Relaxed structures: In0.3125Ga0.6875As/Al0.625Ga0.375As0.5Sb0.5 on In0.375Al0.625As(001)

Each layer is strained to the substrate's lattice, and an alloy is one quasirandom cell.

A superlattice of the two layers (Al13As36Ga26In9Sb12), relaxed in r2SCAN:
96
Lattice="8.235 0 0 0 8.235 0 0 0 35.1771" pbc="T T T"
Ga 4.088 4.207 0.701
In 4.063 8.148 0.726
In 0.02 4.143 0.771
In 0.059 8.21 0.806
As 6.061 4.225 2.17
As 2.162 4.133 2.283
As 6.158 8.134 2.258
As 2.085 8.229 2.42
Ga 2.099 2.088 3.725
In 6.142 2.081 3.674
Ga 2.076 6.151 3.731
Ga 6.157 6.16 3.669
As 0.081 2.07 5.143
As 4.143 6.168 5.09
As 8.208 6.152 5.061
As 4.039 2.062 5.206
Ga 4.123 4.15 6.504
Ga 8.229 4.137 6.488
Ga 4.12 8.196 6.501
Ga 8.23 8.202 6.484
As 2.056 4.215 7.822
As 2.067 8.134 7.844
As 6.162 0.002 7.903
As 6.177 4.113 7.881
In 2.078 2.071 9.303
Ga 6.158 2.077 9.295
Ga 2.071 6.159 9.277
Ga 6.16 6.157 9.276
As 0.007 6.17 10.596
As 8.132 2.059 10.718
As 4.106 6.088 10.685
As 4.218 2.159 10.804
In 0.004 4.157 12.241
Ga 4.121 4.162 12.237
In 4.131 8.204 12.229
In 8.226 8.19 12.228
As 2.154 4.119 13.748
As 6.084 4.239 13.707
As 2.059 0.006 13.803
As 6.18 8.128 13.808
Ga 2.082 6.181 15.145
Ga 2.071 2.059 15.162
In 6.176 2.093 15.194
Ga 6.158 6.157 15.218
As 0.03 6.172 16.544
As 4.011 2.048 16.648
As 4.092 6.186 16.584
As 0.116 2.073 16.653
Al 4.009 4.128 17.941
Ga 0.108 4.162 17.97
Al 0.031 8.207 17.98
Ga 4.089 8.222 17.997
As 6.173 8.207 19.349
Sb 6.174 4.124 19.428
As 2.077 4.154 19.424
As 2.061 8.206 19.395
Ga 2.064 2.053 20.736
Ga 6.181 1.917 20.831
Al 2.137 6.193 20.822
Ga 6.106 6.296 20.904
As 4.085 6.232 22.316
Sb 0.035 2.011 22.37
Sb 4.09 2.027 22.362
Sb 0.024 6.219 22.387
Al 4.116 4.259 23.766
Al 8.222 4.112 23.918
Al 4.012 8.116 23.89
Ga 0.116 0 24.022
Sb 2.1 4.147 25.445
As 2.11 8.185 25.441
Sb 6.152 8.203 25.434
Sb 6.122 4.162 25.458
Al 2.166 1.931 26.875
Al 6.047 2.052 26.997
Al 2.061 6.286 26.992
Al 6.187 6.196 27.111
Sb 0.026 2.022 28.425
As 4.067 2.011 28.415
As 0.044 6.236 28.439
As 4.084 6.216 28.408
Al 4.007 4.116 29.711
Ga 0.118 4.225 29.842
Ga 4.113 8.226 29.856
Al 0.003 8.134 30.001
Sb 6.144 4.143 31.238
As 2.116 4.148 31.253
As 2.118 8.206 31.306
As 6.116 8.18 31.318
Ga 2.089 2.076 32.617
Ga 6.153 1.977 32.693
Al 2.198 6.159 32.698
Ga 6.021 6.225 32.825
Sb 0.027 6.194 34.145
Sb 0.024 2.04 34.184
Sb 4.099 2.131 34.277
As 4.057 6.099 34.295
